Relaxed structures: P42/mnm GeO2(100) on P-3m1 Ge2Sb2Te5(0001)

5 cells of GeO2(100) on 4 of Ge2Sb2Te5(0001), with [010] along [11-20]; the film is strained by +2.2% and −3.5% in the plane and +0.8% along its normal. The learned potential PET-MAD placed the film on the substrate, for up to three pairs of terminations. DFT then relaxed up to 6 Å on each side of the interface, with the rest of the substrate held and the rest of the film rigid, and the same atoms of each slab alone.

The strained slab of P42/mnm GeO2(100) alone (40 Ge and 80 O atoms), relaxed in r2SCAN+rVV10:
120
Lattice="4.2433 0 0 0 14.6991 0 0 0 30.72" pbc="T T F"
O 1.76 0.359 6.632
O 1.761 3.299 6.632
O 1.76 6.238 6.633
O 1.76 9.179 6.633
O 1.76 12.119 6.633
Ge 2.289 1.829 7.589
Ge 2.289 4.768 7.589
Ge 2.289 7.708 7.589
Ge 2.289 10.649 7.589
Ge 2.289 13.588 7.589
O 3.363 0.363 8.36
O 3.364 3.303 8.359
O 3.363 6.242 8.36
O 3.362 9.183 8.361
O 3.364 12.122 8.359
O 1.17 1.833 9.024
O 1.168 4.772 9.023
O 1.169 7.711 9.023
O 1.169 10.651 9.023
O 1.169 13.591 9.023
Ge 0.253 0.362 9.819
Ge 0.252 3.302 9.819
Ge 0.252 6.241 9.819
Ge 0.252 9.181 9.819
Ge 0.252 12.121 9.819
O 3.638 1.833 10.646
O 3.637 4.772 10.646
O 3.637 7.712 10.646
O 3.638 10.652 10.646
O 3.637 13.592 10.646
O 1.514 0.364 11.204
O 1.515 3.304 11.202
O 1.514 6.243 11.203
O 1.514 9.183 11.204
O 1.515 12.123 11.202
Ge 2.372 1.832 12.034
Ge 2.372 4.772 12.034
Ge 2.372 7.712 12.034
Ge 2.372 10.652 12.034
Ge 2.372 13.591 12.034
O 3.215 0.366 12.884
O 3.215 3.306 12.884
O 3.215 6.246 12.884
O 3.215 9.186 12.884
O 3.215 12.126 12.884
O 1.093 1.837 13.404
O 1.093 4.777 13.404
O 1.093 7.716 13.404
O 1.093 10.656 13.404
O 1.093 13.596 13.404
Ge 0.251 0.362 14.252
Ge 0.251 3.301 14.252
Ge 0.251 6.241 14.252
Ge 0.251 9.181 14.252
Ge 0.251 12.121 14.252
O 3.651 1.829 15.1
O 3.651 4.769 15.1
O 3.651 7.709 15.1
O 3.651 10.649 15.1
O 3.651 13.588 15.1
O 1.528 0.36 15.622
O 1.528 3.3 15.622
O 1.528 6.239 15.622
O 1.528 9.179 15.622
O 1.528 12.119 15.622
Ge 2.372 1.832 16.469
Ge 2.372 4.772 16.469
Ge 2.372 7.712 16.469
Ge 2.372 10.652 16.469
Ge 2.372 13.591 16.469
O 3.215 0.366 17.318
O 3.215 3.306 17.318
O 3.215 6.246 17.318
O 3.215 9.186 17.318
O 3.215 12.126 17.318
O 1.093 1.837 17.838
O 1.093 4.777 17.838
O 1.093 7.716 17.838
O 1.093 10.656 17.838
O 1.093 13.596 17.838
Ge 0.251 0.362 18.686
Ge 0.251 3.301 18.686
Ge 0.251 6.241 18.686
Ge 0.251 9.181 18.686
Ge 0.251 12.121 18.686
O 3.637 1.833 19.518
O 3.637 4.773 19.518
O 3.637 7.713 19.518
O 3.637 10.652 19.518
O 3.637 13.592 19.518
O 1.516 0.364 20.074
O 1.516 3.303 20.074
O 1.516 6.243 20.074
O 1.516 9.183 20.074
O 1.516 12.123 20.074
Ge 2.374 1.832 20.902
Ge 2.374 4.772 20.902
Ge 2.374 7.712 20.902
Ge 2.374 10.652 20.902
Ge 2.374 13.592 20.902
O 3.29 0.363 21.698
O 3.29 3.303 21.698
O 3.29 6.242 21.698
O 3.29 9.182 21.698
O 3.29 12.122 21.698
O 1.241 1.833 22.361
O 1.241 4.773 22.361
O 1.241 7.713 22.361
O 1.241 10.653 22.361
O 1.241 13.593 22.361
Ge 0.167 0.359 23.132
Ge 0.167 3.299 23.132
Ge 0.167 6.239 23.132
Ge 0.167 9.179 23.132
Ge 0.167 12.119 23.132
O 3.881 1.829 24.088
O 3.881 4.769 24.088
O 3.881 7.709 24.088
O 3.881 10.649 24.088
O 3.881 13.589 24.088
